Relaxed structures from a DFT study of CH3CHO adsorbed on Ir(211)

They can include metastable forms and reference structures, such as a clean host or a free molecule. Learned potentials proposed many of the starting structures, and made any amorphous part.

A slab (C2H4Ir72O), relaxed in rev-vdW-DF2 with the first 36 atoms held:
79
Lattice="10.5678 0 0 -2.1136 10.3543 0 0 0 25" pbc="T T F"
Ir 9.511 0.863 6
Ir 7.397 2.589 6
Ir 5.284 4.314 6
Ir 3.17 6.04 6
Ir 1.057 7.766 6
Ir -1.057 9.492 6
Ir 3.523 0 6.788
Ir 1.409 1.726 6.788
Ir -0.705 3.451 6.788
Ir 7.75 5.177 6.788
Ir 5.636 6.903 6.788
Ir 3.523 8.629 6.788
Ir 5.988 0.863 7.575
Ir 3.875 2.589 7.575
Ir 1.761 4.314 7.575
Ir -0.352 6.04 7.575
Ir 8.102 7.766 7.575
Ir 5.988 9.492 7.575
Ir 0 0 8.363
Ir 8.454 1.726 8.363
Ir 6.341 3.451 8.363
Ir 4.227 5.177 8.363
Ir 2.114 6.903 8.363
Ir 0 8.629 8.363
Ir 2.466 0.863 9.151
Ir 0.352 2.589 9.151
Ir 8.806 4.314 9.151
Ir 6.693 6.04 9.151
Ir 4.579 7.766 9.151
Ir 2.466 9.492 9.151
Ir 7.045 0 9.938
Ir 4.932 1.726 9.938
Ir 2.818 3.451 9.938
Ir 0.705 5.177 9.938
Ir -1.409 6.903 9.938
Ir 7.045 8.629 9.938
Ir 9.494 0.846 10.715
Ir 7.38 2.574 10.719
Ir 5.269 4.295 10.72
Ir 3.154 6.022 10.722
Ir 1.04 7.747 10.719
Ir -1.072 9.465 10.72
Ir 1.385 1.695 11.459
Ir 9.84 3.427 11.455
Ir 7.727 5.157 11.456
Ir 5.614 6.878 11.453
Ir 3.501 8.608 11.455
Ir 1.391 10.328 11.455
Ir 6.002 0.872 12.259
Ir 3.881 2.592 12.256
Ir 1.767 4.322 12.253
Ir -0.353 6.048 12.255
Ir 8.089 7.787 12.291
Ir 5.998 9.501 12.255
Ir 0.001 0.001 13.119
Ir 8.452 1.722 13.139
Ir 6.342 3.451 13.149
Ir 4.232 5.176 13.149
Ir 2.116 6.906 13.15
Ir -0.003 8.628 13.146
Ir 2.455 0.849 13.777
Ir 0.344 2.582 13.774
Ir 8.794 4.292 13.775
Ir 6.693 6.037 13.781
Ir 4.559 7.741 13.769
Ir 2.44 9.481 13.782
Ir 4.861 1.66 14.501
Ir 2.757 3.376 14.499
Ir 0.646 5.105 14.5
Ir 9.128 6.808 14.503
Ir 4.867 10.263 14.541
Ir 6.981 8.566 14.567
O 6.958 9.425 16.329
H 9.143 1.759 16.364
C 5.883 10.288 16.394
H 5.024 9.794 16.916
C 8.367 1.276 16.976
H 7.489 1.936 17.021
H 8.765 1.137 17.995

A slab (C2H4Ir72O), relaxed in rev-vdW-DF2 with the first 36 atoms held:
79
Lattice="10.5678 0 0 -2.1136 10.3543 0 0 0 25" pbc="T T F"
Ir 9.511 0.863 6
Ir 7.397 2.589 6
Ir 5.284 4.314 6
Ir 3.17 6.04 6
Ir 1.057 7.766 6
Ir -1.057 9.492 6
Ir 3.523 0 6.788
Ir 1.409 1.726 6.788
Ir -0.705 3.451 6.788
Ir 7.75 5.177 6.788
Ir 5.636 6.903 6.788
Ir 3.523 8.629 6.788
Ir 5.988 0.863 7.575
Ir 3.875 2.589 7.575
Ir 1.761 4.314 7.575
Ir -0.352 6.04 7.575
Ir 8.102 7.766 7.575
Ir 5.988 9.492 7.575
Ir 0 0 8.363
Ir 8.454 1.726 8.363
Ir 6.341 3.451 8.363
Ir 4.227 5.177 8.363
Ir 2.114 6.903 8.363
Ir 0 8.629 8.363
Ir 2.466 0.863 9.151
Ir 0.352 2.589 9.151
Ir 8.806 4.314 9.151
Ir 6.693 6.04 9.151
Ir 4.579 7.766 9.151
Ir 2.466 9.492 9.151
Ir 7.045 0 9.938
Ir 4.932 1.726 9.938
Ir 2.818 3.451 9.938
Ir 0.705 5.177 9.938
Ir -1.409 6.903 9.938
Ir 7.045 8.629 9.938
Ir 9.493 0.844 10.718
Ir 7.384 2.565 10.714
Ir 5.272 4.298 10.715
Ir 3.149 6.023 10.716
Ir 1.041 7.745 10.716
Ir -1.073 9.473 10.719
Ir 1.389 1.7 11.458
Ir 9.846 3.429 11.45
Ir 7.73 5.149 11.46
Ir 5.615 6.878 11.456
Ir 3.501 8.607 11.452
Ir 1.389 10.331 11.454
Ir 5.972 0.89 12.289
Ir 3.886 2.595 12.251
Ir 1.79 4.295 12.299
Ir -0.342 6.042 12.255
Ir 8.106 7.777 12.256
Ir 5.989 9.503 12.256
Ir 8.453 1.73 13.144
Ir 6.346 3.456 13.137
Ir 4.23 5.184 13.111
Ir -0.002 8.623 13.148
Ir 10.565 0.003 13.154
Ir 2.112 6.915 13.151
Ir 2.438 0.826 13.764
Ir 0.317 2.574 13.774
Ir 8.798 4.301 13.779
Ir 6.684 6.041 13.776
Ir 4.572 7.751 13.774
Ir 2.449 9.47 13.77
Ir 4.924 1.63 14.549
Ir 0.63 5.118 14.502
Ir 9.104 6.828 14.498
Ir 6.977 8.564 14.504
Ir 4.869 10.273 14.5
Ir 2.755 3.436 14.55
H 4.801 4.456 16.001
O 3.897 2.577 16.186
C 3.865 3.948 16.275
H 2.89 5.566 17.265
C 3.108 4.504 17.441
H 2.169 3.959 17.604
H 3.723 4.424 18.355

A slab (C2H4Ir72O), relaxed in rev-vdW-DF2 with the first 36 atoms held:
79
Lattice="10.5678 0 0 -2.1136 10.3543 0 0 0 25" pbc="T T F"
Ir 9.511 0.863 6
Ir 7.397 2.589 6
Ir 5.284 4.314 6
Ir 3.17 6.04 6
Ir 1.057 7.766 6
Ir -1.057 9.492 6
Ir 3.523 0 6.788
Ir 1.409 1.726 6.788
Ir -0.705 3.451 6.788
Ir 7.75 5.177 6.788
Ir 5.636 6.903 6.788
Ir 3.523 8.629 6.788
Ir 5.988 0.863 7.575
Ir 3.875 2.589 7.575
Ir 1.761 4.314 7.575
Ir -0.352 6.04 7.575
Ir 8.102 7.766 7.575
Ir 5.988 9.492 7.575
Ir 0 0 8.363
Ir 8.454 1.726 8.363
Ir 6.341 3.451 8.363
Ir 4.227 5.177 8.363
Ir 2.114 6.903 8.363
Ir 0 8.629 8.363
Ir 2.466 0.863 9.151
Ir 0.352 2.589 9.151
Ir 8.806 4.314 9.151
Ir 6.693 6.04 9.151
Ir 4.579 7.766 9.151
Ir 2.466 9.492 9.151
Ir 7.045 0 9.938
Ir 4.932 1.726 9.938
Ir 2.818 3.451 9.938
Ir 0.705 5.177 9.938
Ir -1.409 6.903 9.938
Ir 7.045 8.629 9.938
Ir 9.496 0.836 10.72
Ir 7.38 2.571 10.715
Ir 5.267 4.3 10.719
Ir 3.156 6.021 10.72
Ir 1.041 7.748 10.722
Ir -1.073 9.473 10.719
Ir 1.391 1.699 11.456
Ir 9.838 3.419 11.461
Ir 7.727 5.153 11.455
Ir 5.614 6.883 11.457
Ir 3.502 8.602 11.454
Ir 1.387 10.335 11.454
Ir 5.997 0.873 12.252
Ir 3.886 2.6 12.253
Ir 1.767 4.318 12.256
Ir -0.346 6.047 12.254
Ir 8.102 7.774 12.255
Ir 5.977 9.513 12.291
Ir 10.566 0 13.147
Ir 8.457 1.727 13.117
Ir 6.339 3.448 13.139
Ir 4.227 5.176 13.146
Ir 2.12 6.902 13.149
Ir 0.004 8.632 13.15
Ir 2.449 0.852 13.783
Ir 0.345 2.575 13.778
Ir 8.798 4.309 13.775
Ir 6.681 6.016 13.776
Ir 4.582 7.766 13.782
Ir 2.445 9.47 13.767
Ir 4.87 1.63 14.546
Ir 2.754 3.385 14.5
Ir 0.644 5.102 14.5
Ir 9.101 6.831 14.5
Ir 7.018 8.532 14.503
Ir 4.862 10.293 14.571
O 6.977 0.795 16.319
C 5.926 1.713 16.375
H 6.341 2.739 16.416
H 4.507 0.412 17.388
C 4.972 1.4 17.515
H 4.184 2.163 17.582
H 5.54 1.394 18.461

A slab (C2H4Ir72O), relaxed in rev-vdW-DF2 with the first 36 atoms held:
79
Lattice="10.5678 0 0 -2.1136 10.3543 0 0 0 25" pbc="T T F"
Ir 9.511 0.863 6
Ir 7.397 2.589 6
Ir 5.284 4.314 6
Ir 3.17 6.04 6
Ir 1.057 7.766 6
Ir -1.057 9.492 6
Ir 3.523 0 6.788
Ir 1.409 1.726 6.788
Ir -0.705 3.451 6.788
Ir 7.75 5.177 6.788
Ir 5.636 6.903 6.788
Ir 3.523 8.629 6.788
Ir 5.988 0.863 7.575
Ir 3.875 2.589 7.575
Ir 1.761 4.314 7.575
Ir -0.352 6.04 7.575
Ir 8.102 7.766 7.575
Ir 5.988 9.492 7.575
Ir 0 0 8.363
Ir 8.454 1.726 8.363
Ir 6.341 3.451 8.363
Ir 4.227 5.177 8.363
Ir 2.114 6.903 8.363
Ir 0 8.629 8.363
Ir 2.466 0.863 9.151
Ir 0.352 2.589 9.151
Ir 8.806 4.314 9.151
Ir 6.693 6.04 9.151
Ir 4.579 7.766 9.151
Ir 2.466 9.492 9.151
Ir 7.045 0 9.938
Ir 4.932 1.726 9.938
Ir 2.818 3.451 9.938
Ir 0.705 5.177 9.938
Ir -1.409 6.903 9.938
Ir 7.045 8.629 9.938
Ir 9.497 0.842 10.718
Ir 7.383 2.57 10.718
Ir 5.267 4.294 10.718
Ir 3.159 6.015 10.72
Ir 1.044 7.749 10.716
Ir -1.078 9.471 10.713
Ir 1.388 1.705 11.455
Ir 9.845 3.429 11.458
Ir 7.733 5.153 11.454
Ir 5.62 6.877 11.453
Ir 3.505 8.605 11.455
Ir 1.387 10.328 11.456
Ir 5.999 0.869 12.258
Ir 3.875 2.601 12.259
Ir 1.741 4.334 12.288
Ir -0.348 6.047 12.26
Ir 8.13 7.753 12.288
Ir 6.001 9.496 12.257
Ir 2.118 6.911 13.114
Ir 0.005 8.628 13.128
Ir -2.11 10.351 13.138
Ir 8.46 1.727 13.153
Ir 6.343 3.452 13.151
Ir 4.23 5.18 13.15
Ir 2.462 0.841 13.776
Ir 0.345 2.557 13.769
Ir 8.781 4.288 13.765
Ir 6.678 6.018 13.772
Ir 4.565 7.757 13.774
Ir 2.464 9.487 13.778
Ir 4.872 1.661 14.499
Ir 2.774 3.352 14.5
Ir 6.974 8.549 14.499
Ir 4.885 10.275 14.503
Ir 0.721 5.093 14.578
Ir 9.051 6.9 14.563
O -0.11 6.401 16.065
C 0.03 5.12 16.565
H -0.912 4.566 16.685
H 1.963 5.527 17.428
C 1.039 4.982 17.665
H 1.275 3.92 17.818
H 0.626 5.383 18.607
